Relaxed structures: Ag(001) on Mo2C(101) (ζ-Fe2N structure)

The metal film is strained to fit the substrate, and the learned potential PET-MAD placed it. DFT then relaxed the substrate's upper half and the film's two nearest planes, with the rest of the film rigid.

The strained film alone (40 Ag atoms), relaxed in r2SCAN+rVV10:
40
Lattice="0 6.0399 0 -14.0395 0 0 0 0 28.197" pbc="T T F"
Ag -2.952 0.714 16.504
Ag -11.379 0.777 16.486
Ag -8.563 0.772 16.507
Ag -5.761 0.778 16.547
Ag -0.142 0.784 16.497
Ag -2.957 3.729 16.487
Ag -11.375 3.786 16.494
Ag -8.564 3.788 16.523
Ag -0.153 3.804 16.536
Ag -5.755 3.804 16.559
Ag -12.777 2.282 18.483
Ag -9.975 2.278 18.487
Ag -7.165 2.28 18.51
Ag -4.349 2.279 18.501
Ag -1.548 2.283 18.493
Ag -12.773 5.306 18.482
Ag -9.976 5.305 18.484
Ag -7.165 5.309 18.51
Ag -4.343 5.304 18.496
Ag -1.549 5.307 18.485
Ag -11.373 0.771 20.516
Ag -8.565 0.771 20.516
Ag -5.757 0.771 20.516
Ag -2.949 0.771 20.516
Ag -0.141 0.771 20.516
Ag -11.373 3.791 20.516
Ag -8.565 3.791 20.516
Ag -5.757 3.791 20.516
Ag -2.949 3.791 20.516
Ag -0.141 3.791 20.516
Ag -12.777 2.281 22.554
Ag -9.969 2.281 22.554
Ag -7.161 2.281 22.554
Ag -4.353 2.281 22.554
Ag -1.545 2.281 22.554
Ag -12.777 5.301 22.554
Ag -9.969 5.301 22.554
Ag -7.161 5.301 22.554
Ag -4.353 5.301 22.554
Ag -1.545 5.301 22.554

The substrate's slab alone (24 C and 48 Mo atoms), relaxed in r2SCAN+rVV10:
72
Lattice="0 6.0399 0 -14.0395 0 0 0 0 28.197" pbc="T T F"
C -11.748 2.273 5.515
C -4.729 2.273 5.515
Mo -13.114 3.778 5.5
Mo -6.095 3.778 5.5
C -11.745 5.299 5.513
C -4.725 5.299 5.513
C -8.303 0.702 5.688
C -1.283 0.702 5.688
Mo -13.255 0.759 5.655
Mo -6.236 0.759 5.655
Mo -10.371 0.756 6.053
Mo -3.352 0.756 6.053
Mo -10.419 3.776 6.266
Mo -3.399 3.776 6.266
Mo -8.244 2.311 7.119
Mo -1.224 2.311 7.119
Mo -8.212 5.34 7.238
Mo -1.192 5.34 7.238
C -13.79 3.784 7.381
C -6.771 3.784 7.381
Mo -12.329 2.242 7.677
Mo -5.309 2.242 7.677
Mo -12.323 5.309 7.677
Mo -5.303 5.309 7.677
Mo -10.096 0.716 8.804
Mo -3.076 0.716 8.804
Mo -10.127 3.813 8.815
Mo -3.107 3.813 8.815
C -12.168 0.739 9.147
C -5.149 0.739 9.147
C -8.659 2.281 9.147
C -1.639 2.281 9.147
Mo -7.227 0.736 9.407
Mo -0.207 0.736 9.407
Mo -7.194 3.756 9.443
Mo -0.174 3.756 9.443
Mo -12.048 2.297 10.595
Mo -5.028 2.297 10.595
Mo -11.993 5.329 10.619
Mo -4.974 5.329 10.619
C -10.594 3.776 10.936
C -3.574 3.776 10.936
C -7.062 5.282 10.872
C -0.042 5.282 10.872
Mo -9.135 5.294 11.14
Mo -2.115 5.294 11.14
Mo -9.164 2.252 11.163
Mo -2.144 2.252 11.163
Mo -13.944 0.692 12.394
Mo -6.925 0.692 12.394
Mo -13.979 3.797 12.398
Mo -6.96 3.797 12.398
C -8.999 0.715 12.646
C -1.979 0.715 12.646
C -12.528 2.264 12.638
C -5.508 2.264 12.638
Mo -11.059 0.737 12.88
Mo -4.039 0.737 12.88
Mo -11.03 3.712 12.981
Mo -4.011 3.712 12.981
Mo -8.764 2.446 13.834
Mo -1.744 2.446 13.834
Mo -8.945 5.199 14.031
Mo -1.925 5.199 14.031
Mo -12.95 5.332 14.387
C -10.928 5.324 14.413
Mo -5.931 5.332 14.387
C -3.908 5.324 14.413
Mo -13.183 2.263 14.516
Mo -6.163 2.263 14.516
C -7.424 3.877 14.704
C -0.405 3.877 14.704

The strained film alone (40 Ag atoms), relaxed in r2SCAN+rVV10:
40
Lattice="0 6.0399 0 -14.0395 0 0 0 0 28.197" pbc="T T F"
Ag -11.413 0.381 17.006
Ag -8.605 0.381 17.006
Ag -5.797 0.381 17.006
Ag -2.989 0.381 17.006
Ag -0.181 0.381 17.006
Ag -11.413 3.401 17.006
Ag -8.605 3.401 17.006
Ag -5.797 3.401 17.006
Ag -2.989 3.401 17.006
Ag -0.181 3.401 17.006
Ag -12.816 1.891 18.988
Ag -10.009 1.891 18.988
Ag -7.201 1.891 18.988
Ag -4.393 1.891 18.988
Ag -1.585 1.891 18.988
Ag -12.816 4.911 18.988
Ag -10.009 4.911 18.988
Ag -7.201 4.911 18.988
Ag -4.393 4.911 18.988
Ag -1.585 4.911 18.988
Ag -11.411 0.382 21.015
Ag -8.603 0.382 21.015
Ag -5.795 0.382 21.015
Ag -2.987 0.382 21.015
Ag -0.179 0.382 21.015
Ag -11.411 3.402 21.015
Ag -8.603 3.402 21.015
Ag -5.795 3.402 21.015
Ag -2.987 3.402 21.015
Ag -0.179 3.402 21.015
Ag -12.815 1.892 23.053
Ag -10.007 1.892 23.053
Ag -7.199 1.892 23.053
Ag -4.391 1.892 23.053
Ag -1.583 1.892 23.053
Ag -12.815 4.912 23.053
Ag -10.007 4.912 23.053
Ag -7.199 4.912 23.053
Ag -4.391 4.912 23.053
Ag -1.583 4.912 23.053
